Relaxed structures from a DFT study of the reaction AsH3(g) → AsH2* + H* (dissociative adsorption; AsH2 goes to the Ga atom and H to the As atom) at the two atoms of one dimer (bare Ga and bare As) on clean GaAs(001)-c(4×4)α

They can include metastable forms and reference structures, such as a clean host or a free molecule. Learned potentials proposed many of the starting structures, and made any amorphous part.

A slab (As36Ga27H15), relaxed in r2SCAN+rVV10 with the first 28 atoms held:
78
Lattice="11.2954 0 0 0 11.2954 0 0 0 27.5" pbc="T T F"
H 0.589 0.589 6
H 6.237 0.589 6
H 2.235 2.235 6
H 7.882 2.235 6
H 5.058 5.058 6
H 10.706 5.058 6
H 0.589 6.237 6
H 6.237 6.237 6
H 2.235 7.882 6
H 7.882 7.882 6
H 5.058 10.706 6
H 10.706 10.706 6
As 1.412 1.412 6.994
As 7.06 1.412 6.994
As 4.236 4.236 6.994
As 9.883 4.236 6.994
As 1.412 7.06 6.994
As 7.06 7.06 6.994
As 4.236 9.883 6.994
As 9.883 9.883 6.994
Ga 2.824 0 8.406
Ga 8.472 0 8.406
Ga 0 2.824 8.406
Ga 5.648 2.824 8.406
Ga 2.824 5.648 8.406
Ga 8.472 5.648 8.406
Ga 0 8.472 8.406
Ga 5.648 8.472 8.406
As 9.876 1.436 9.816
As 4.232 1.461 9.819
As 1.461 4.232 9.818
As 7.097 4.203 9.815
As 4.202 7.099 9.815
As 9.887 7.105 9.821
As 1.436 9.877 9.816
As 7.105 9.886 9.82
Ga 0.025 0.025 11.225
Ga 5.698 0.055 11.203
Ga 5.614 5.616 11.166
Ga 0.057 5.699 11.204
Ga 2.902 2.903 11.272
Ga 8.558 2.882 11.263
Ga 2.881 8.558 11.264
Ga 8.599 8.598 11.256
As 7.085 7.086 12.437
As 1.461 1.462 12.599
As 10.029 4.239 12.632
As 4.239 10.027 12.634
As 7.13 1.454 12.659
As 1.456 7.129 12.662
As 4.269 4.272 12.757
As 9.969 9.968 12.766
Ga 8.474 5.666 13.804
Ga 5.665 8.472 13.807
Ga 2.837 0.158 14.129
Ga 5.638 2.728 14.124
Ga 0.157 2.837 14.129
Ga 2.728 5.64 14.132
Ga 8.658 0.247 14.169
Ga 0.248 8.658 14.172
As 9.84 7.096 15.263
As 7.097 9.841 15.262
As 7.138 4.325 15.402
As 4.328 7.138 15.412
As 10.173 1.393 15.712
As 4.236 1.467 15.682
As 1.462 4.236 15.687
As 1.396 10.172 15.713
Ga 9.313 3.572 16.117
Ga 3.578 9.318 16.119
Ga 6.448 6.443 16.367
As 10.86 5.408 16.787
As 8.182 8.182 16.789
As 5.412 10.871 16.783
H 4.437 4.436 18.249
As 5.489 5.454 18.585
H 6.286 4.63 19.562
H 4.7 6.261 19.58

A slab (As36Ga27H15), relaxed in r2SCAN+rVV10 with the first 28 atoms held:
78
Lattice="11.2954 0 0 0 11.2954 0 0 0 27.5" pbc="T T F"
H 0.589 0.589 6
H 6.237 0.589 6
H 2.235 2.235 6
H 7.882 2.235 6
H 5.058 5.058 6
H 10.706 5.058 6
H 0.589 6.237 6
H 6.237 6.237 6
H 2.235 7.882 6
H 7.882 7.882 6
H 5.058 10.706 6
H 10.706 10.706 6
As 1.412 1.412 6.994
As 7.06 1.412 6.994
As 4.236 4.236 6.994
As 9.883 4.236 6.994
As 1.412 7.06 6.994
As 7.06 7.06 6.994
As 4.236 9.883 6.994
As 9.883 9.883 6.994
Ga 2.824 0 8.406
Ga 8.472 0 8.406
Ga 0 2.824 8.406
Ga 5.648 2.824 8.406
Ga 2.824 5.648 8.406
Ga 8.472 5.648 8.406
Ga 0 8.472 8.406
Ga 5.648 8.472 8.406
As 9.877 1.435 9.816
As 4.232 1.46 9.819
As 1.461 4.232 9.818
As 7.098 4.203 9.815
As 4.202 7.098 9.815
As 9.886 7.105 9.821
As 1.436 9.876 9.816
As 7.105 9.886 9.821
Ga 0.026 0.024 11.225
Ga 5.697 0.054 11.204
Ga 5.615 5.616 11.166
Ga 0.057 5.699 11.203
Ga 2.902 2.902 11.271
Ga 8.557 2.881 11.262
Ga 2.88 8.558 11.265
Ga 8.598 8.598 11.256
As 7.085 7.086 12.439
As 1.461 1.461 12.598
As 10.027 4.24 12.63
As 4.238 10.028 12.636
As 7.13 1.453 12.66
As 1.453 7.13 12.662
As 4.271 4.271 12.756
As 9.968 9.969 12.767
Ga 8.473 5.665 13.806
Ga 5.665 8.472 13.809
Ga 2.836 0.16 14.132
Ga 5.641 2.728 14.125
Ga 0.153 2.838 14.123
Ga 2.729 5.639 14.127
Ga 8.657 0.247 14.171
Ga 0.245 8.658 14.174
As 9.84 7.095 15.265
As 7.096 9.839 15.265
As 7.142 4.323 15.403
As 4.323 7.138 15.408
As 10.174 1.393 15.709
As 4.237 1.468 15.684
As 1.464 4.233 15.679
As 1.393 10.173 15.715
Ga 9.32 3.573 16.121
Ga 3.574 9.318 16.119
Ga 6.439 6.436 16.37
As 10.871 5.408 16.786
As 8.178 8.177 16.794
As 5.409 10.87 16.786
H 4.408 4.396 18.186
As 5.442 5.422 18.555
H 6.236 4.595 19.531
H 4.626 6.207 19.547

A slab (As36Ga27H15), relaxed in r2SCAN+rVV10 with the first 28 atoms held:
78
Lattice="11.2954 0 0 0 11.2954 0 0 0 27.5" pbc="T T F"
H 0.589 0.589 6
H 6.237 0.589 6
H 2.235 2.235 6
H 7.882 2.235 6
H 5.058 5.058 6
H 10.706 5.058 6
H 0.589 6.237 6
H 6.237 6.237 6
H 2.235 7.882 6
H 7.882 7.882 6
H 5.058 10.706 6
H 10.706 10.706 6
As 1.412 1.412 6.994
As 7.06 1.412 6.994
As 4.236 4.236 6.994
As 9.883 4.236 6.994
As 1.412 7.06 6.994
As 7.06 7.06 6.994
As 4.236 9.883 6.994
As 9.883 9.883 6.994
Ga 2.824 0 8.406
Ga 8.472 0 8.406
Ga 0 2.824 8.406
Ga 5.648 2.824 8.406
Ga 2.824 5.648 8.406
Ga 8.472 5.648 8.406
Ga 0 8.472 8.406
Ga 5.648 8.472 8.406
As 9.877 1.435 9.815
As 4.233 1.461 9.82
As 1.459 4.233 9.819
As 7.097 4.205 9.816
As 4.206 7.094 9.813
As 9.885 7.106 9.822
As 1.433 9.878 9.815
As 7.106 9.884 9.823
Ga 0.029 0.033 11.228
Ga 5.694 0.05 11.205
Ga 5.621 5.62 11.174
Ga 0.05 5.696 11.205
Ga 2.904 2.906 11.272
Ga 8.551 2.877 11.26
Ga 2.878 8.551 11.253
Ga 8.603 8.601 11.261
As 7.089 7.093 12.453
As 1.471 1.464 12.601
As 10.021 4.23 12.633
As 4.226 10.02 12.625
As 7.127 1.453 12.661
As 1.457 7.124 12.654
As 4.278 4.271 12.76
As 9.972 9.975 12.769
Ga 8.475 5.655 13.816
Ga 5.654 8.492 13.811
Ga 2.833 0.134 14.128
Ga 5.63 2.717 14.132
Ga 0.165 2.837 14.127
Ga 2.735 5.639 14.125
Ga 8.661 0.257 14.173
Ga 0.267 8.667 14.159
As 9.858 7.104 15.251
As 7.084 9.867 15.266
As 4.309 7.158 15.418
As 7.134 4.296 15.455
As 4.225 1.448 15.677
As 10.182 1.398 15.716
As 1.471 4.24 15.683
As 1.404 10.174 15.697
Ga 9.339 3.582 16.131
Ga 6.49 6.496 16.145
Ga 3.556 9.286 16.344
As 10.882 5.426 16.783
As 8.185 8.19 16.766
As 5.424 10.897 16.815
H 1.692 7.269 18.415
As 2.777 8.283 18.665
H 3.58 7.467 19.649
H 2.031 9.12 19.669
